Relaxed structures: Cmcm ScGe(010) on I-42d CuAlS2(110)

8 cells of ScGe(010) on 3 of CuAlS2(110), with [001] along [1-10]; the film is strained by −0.7% and −2.3% in the plane and +0.7% along its normal. The learned potential PET-MAD placed the film on the substrate, for up to three pairs of terminations. DFT then relaxed up to 6 Å on each side of the interface, with the rest of the substrate held and the rest of the film rigid, and the same atoms of each slab alone.

The interface (30 Al, 30 Cu, 48 Ge, 60 S and 48 Sc atoms), relaxed in r2SCAN+rVV10:
216
Lattice="4.3384 6.0726 0 -14.9192 6.0726 0 0 0 46.08" pbc="T T F"
S -7.417 5.329 6.973
S -0.998 5.329 6.973
S -9.498 11.401 6.973
S -3.199 2.352 7.346
S -11.699 8.424 7.346
S -5.279 8.424 7.346
Al -7.75 3.421 7.894
Al -1.33 3.421 7.894
Cu -12.054 6.247 7.883
Cu -5.635 6.247 7.883
Cu 0.784 6.247 7.883
Al -9.831 9.493 7.894
Cu -8.305 5.835 8.993
Cu -1.885 5.835 8.993
Cu -10.386 11.908 8.993
S 0.036 2.184 9.154
Al -4.29 3.019 9.175
Al 2.129 3.019 9.175
S -10.584 5.283 9.246
S -4.165 5.283 9.246
S 2.254 5.283 9.246
S -8.464 8.257 9.154
S -2.045 8.257 9.154
Al -6.371 9.092 9.175
S -3.208 2.269 11.04
Cu -1.04 3.022 11
Al -11.686 6.083 11.041
Al -5.267 6.083 11.041
Al 1.153 6.083 11.041
S -11.708 8.342 11.04
S -5.289 8.342 11.04
Cu -9.54 9.095 11
Cu -3.121 9.095 11
S -7.402 5.323 11.07
S -0.983 5.323 11.07
S -9.483 11.396 11.07
Al 0 0 12.913
S 0.008 2.257 12.938
Cu -4.25 3.036 12.913
Cu 2.169 3.036 12.913
S -10.633 5.333 12.888
S -4.214 5.333 12.888
S 2.205 5.333 12.888
Al -8.5 6.073 12.913
Al -2.081 6.073 12.913
S -8.492 8.33 12.938
S -2.073 8.33 12.938
Cu -6.331 9.109 12.913
S -3.173 2.297 14.803
Al -7.46 3.036 14.779
Al -1.04 3.036 14.779
S -7.452 5.293 14.754
S -1.033 5.293 14.754
Cu -11.71 6.073 14.779
Cu -5.29 6.073 14.779
Cu 1.129 6.073 14.779
S -11.673 8.37 14.803
S -5.254 8.37 14.803
Al -9.54 9.109 14.779
S -9.533 11.366 14.754
Cu 0 0 16.645
S 0.036 2.297 16.62
Al -4.25 3.036 16.645
Al 2.169 3.036 16.645
Cu -8.5 6.073 16.645
Cu -2.081 6.073 16.645
S -8.464 8.37 16.62
S -2.044 8.37 16.62
Al -6.331 9.109 16.645
S -10.661 5.293 16.669
S -4.242 5.293 16.669
S 2.177 5.294 16.669
S -3.202 2.257 18.486
Cu -7.46 3.036 18.51
Cu -1.04 3.036 18.51
S -7.423 5.333 18.535
S -1.004 5.333 18.535
Al -11.71 6.073 18.51
Al -5.29 6.073 18.51
Al 1.129 6.073 18.51
S -11.702 8.33 18.486
S -5.283 8.33 18.486
Cu -9.54 9.109 18.51
S -9.504 11.406 18.535
Cu 2.127 3.048 20.317
S -10.622 5.315 20.344
S 2.232 5.314 20.309
S 0.005 2.238 20.357
Cu -4.25 3.019 20.402
S -4.22 5.322 20.355
Al -8.494 6.075 20.381
Al -2.079 6.064 20.401
S -8.479 8.335 20.395
S -2.089 8.333 20.407
Cu -6.323 9.103 20.363
Al -10.554 12.127 20.417
Cu 1.115 6.034 22.139
S -11.715 8.347 22.142
Al -1.025 3.023 22.19
Cu -11.703 6.064 22.206
Cu -5.294 6.117 22.239
Al -9.623 9.109 22.184
Al -3.177 9.077 22.248
S -3.128 2.233 22.262
S -7.445 5.288 22.259
S -1.028 5.275 22.257
S -5.323 8.4 22.295
S -9.563 11.374 22.33
Cu -8.916 6.21 23.667
S -1.912 8.222 23.937
S 0.135 2.258 23.967
S -4.163 5.243 24.001
S 2.115 5.216 23.982
Al -4.113 3.004 24.147
S -8.669 8.421 24.129
S -10.877 5.381 24.245
Al -12.529 9.027 24.196
Al -6.439 9.167 24.173
Cu -1.978 5.888 24.367
Cu 4.179 6.065 24.443
Sc 1.503 5.753 26.332
Sc -12.311 6.519 26.273
Sc -10.228 9.477 26.269
Sc -0.679 2.73 26.352
Sc -9.373 4.273 26.397
Sc -3.942 5.085 26.441
Sc -7.112 7.389 26.39
Sc -1.798 8.086 26.449
Ge -3.401 2.372 26.586
Ge -1.223 5.415 26.778
Ge -0.098 0.04 26.901
Ge 2.005 3.076 26.922
Ge -6.654 4.687 26.852
Ge -4.459 7.73 26.928
Ge -9.742 6.929 27.038
Ge -7.635 9.953 27.036
Ge -2.314 3.904 28.649
Ge 0.865 1.622 28.696
Ge -7.675 3.146 28.7
Ge 3.036 4.655 28.679
Ge -10.869 5.416 28.738
Ge -5.516 6.167 28.698
Ge -0.16 6.925 28.653
Ge -8.7 8.45 28.746
Sc -1.822 1.248 29.124
Sc -4.977 3.5 29.149
Sc 0.331 4.295 29.175
Sc -8.176 5.785 29.225
Sc -2.805 6.536 29.196
Sc -11.379 8.073 29.219
Sc -6.011 8.822 29.237
Sc -9.224 11.122 29.219
Sc 0.87 1.615 31.453
Sc -7.674 3.134 31.453
Sc -2.318 3.893 31.453
Sc 3.039 4.652 31.453
Sc -10.862 5.411 31.453
Sc -5.505 6.17 31.453
Sc -0.148 6.929 31.453
Sc -8.693 8.447 31.453
Ge -1.809 1.236 31.945
Ge -4.997 3.514 31.945
Ge 0.36 4.273 31.945
Ge -8.184 5.791 31.945
Ge -2.828 6.55 31.945
Ge -11.372 8.068 31.945
Ge -6.015 8.827 31.945
Ge -9.203 11.104 31.945
Ge -0.725 2.751 33.757
Ge -9.269 4.269 33.757
Ge -3.912 5.029 33.757
Ge 1.445 5.788 33.757
Ge -12.456 6.547 33.757
Ge -7.1 7.306 33.757
Ge -1.743 8.065 33.757
Ge -10.287 9.583 33.757
Sc -0.215 0.095 34.247
Sc -3.402 2.372 34.247
Sc 1.955 3.131 34.247
Sc -6.59 4.649 34.247
Sc -1.233 5.408 34.247
Sc -9.777 6.926 34.247
Sc -4.42 7.685 34.247
Sc -7.608 9.963 34.247
Sc -0.728 2.752 36.508
Sc -9.272 4.27 36.508
Sc -3.915 5.029 36.508
Sc 1.441 5.788 36.508
Sc -12.46 6.547 36.508
Sc -7.103 7.306 36.508
Sc -1.746 8.066 36.508
Sc -10.29 9.584 36.508
Ge -0.221 0.097 36.99
Ge -3.409 2.374 36.99
Ge 1.948 3.133 36.99
Ge -6.596 4.651 36.99
Ge -1.24 5.41 36.99
Ge -9.784 6.928 36.99
Ge -4.427 7.688 36.99
Ge -7.615 9.965 36.99
Ge 0.864 1.612 38.89
Ge -7.681 3.13 38.89
Ge -2.324 3.889 38.89
Ge 3.033 4.648 38.89
Ge -10.868 5.407 38.89
Ge -5.511 6.166 38.89
Ge -0.155 6.925 38.89
Ge -8.699 8.444 38.89
Sc -1.814 1.234 39.153
Sc -5.001 3.511 39.153
Sc 0.355 4.27 39.153
Sc -8.189 5.788 39.153
Sc -2.832 6.548 39.153
Sc -11.376 8.066 39.153
Sc -6.02 8.825 39.153
Sc -9.207 11.102 39.153

The strained slab of Cmcm ScGe(010) alone (48 Ge and 48 Sc atoms), relaxed in r2SCAN+rVV10:
96
Lattice="4.3384 6.0726 0 -14.9192 6.0726 0 0 0 25.92" pbc="T T F"
Sc -0.725 2.745 6.64
Sc -9.27 4.264 6.64
Sc -3.913 5.023 6.64
Sc 1.444 5.782 6.64
Sc -12.457 6.541 6.64
Sc -7.1 7.3 6.64
Sc -1.744 8.059 6.64
Sc -10.288 9.577 6.64
Ge -0.216 0.088 6.885
Ge -3.404 2.366 6.885
Ge 1.953 3.125 6.885
Ge -6.591 4.643 6.885
Ge -1.235 5.402 6.885
Ge -9.779 6.92 6.885
Ge -4.422 7.679 6.885
Ge -7.61 9.956 6.885
Ge 0.868 1.607 8.827
Ge -7.676 3.125 8.827
Ge -2.32 3.884 8.827
Ge 3.037 4.643 8.827
Ge -10.864 5.402 8.827
Ge -5.507 6.162 8.827
Ge -0.15 6.921 8.827
Ge -8.695 8.439 8.827
Sc -1.81 1.227 9.299
Sc -4.998 3.504 9.299
Sc 0.359 4.263 9.299
Sc -8.185 5.782 9.299
Sc -2.829 6.541 9.299
Sc -11.373 8.059 9.299
Sc -6.016 8.818 9.299
Sc -9.204 11.095 9.299
Sc 0.868 1.605 11.567
Sc -2.32 3.882 11.567
Sc 3.037 4.641 11.567
Sc -10.864 5.4 11.567
Sc -5.507 6.159 11.567
Sc -0.15 6.918 11.567
Sc -8.695 8.436 11.567
Sc -3.338 9.195 11.567
Ge -1.811 1.226 12.059
Ge -4.999 3.503 12.059
Ge 0.358 4.262 12.059
Ge -8.186 5.78 12.059
Ge -2.83 6.539 12.059
Ge -11.374 8.057 12.059
Ge -6.017 8.817 12.059
Ge -9.205 11.094 12.059
Ge -0.727 2.741 13.871
Ge -9.271 4.259 13.871
Ge -3.914 5.018 13.871
Ge 1.443 5.777 13.871
Ge -12.458 6.536 13.871
Ge -7.101 7.295 13.871
Ge -1.745 8.054 13.871
Ge -10.289 9.572 13.871
Sc -3.404 2.361 14.361
Sc 1.953 3.12 14.361
Sc -6.591 4.638 14.361
Sc -1.235 5.397 14.361
Sc 4.122 6.156 14.361
Sc -9.779 6.915 14.361
Sc -4.422 7.675 14.361
Sc -7.61 9.952 14.361
Sc -0.73 2.741 16.622
Sc -9.274 4.259 16.622
Sc -3.917 5.019 16.622
Sc 1.44 5.778 16.622
Sc -12.461 6.537 16.622
Sc -7.105 7.296 16.622
Sc -1.748 8.055 16.622
Sc -10.292 9.573 16.622
Ge -3.411 2.363 17.104
Ge 1.946 3.122 17.104
Ge -6.598 4.641 17.104
Ge -1.242 5.399 17.104
Ge 4.115 6.159 17.104
Ge -9.786 6.918 17.104
Ge -4.429 7.677 17.104
Ge -7.617 9.954 17.104
Ge 0.862 1.601 19.004
Ge -2.326 3.878 19.004
Ge 3.031 4.637 19.004
Ge -10.87 5.396 19.004
Ge -5.513 6.156 19.004
Ge -0.157 6.915 19.004
Ge -8.701 8.433 19.004
Ge -3.344 9.192 19.004
Sc -1.816 1.223 19.266
Sc -5.003 3.501 19.266
Sc 0.353 4.26 19.266
Sc -8.191 5.778 19.266
Sc -2.834 6.537 19.266
Sc -11.378 8.055 19.266
Sc -6.022 8.814 19.266
Sc -9.209 11.091 19.266
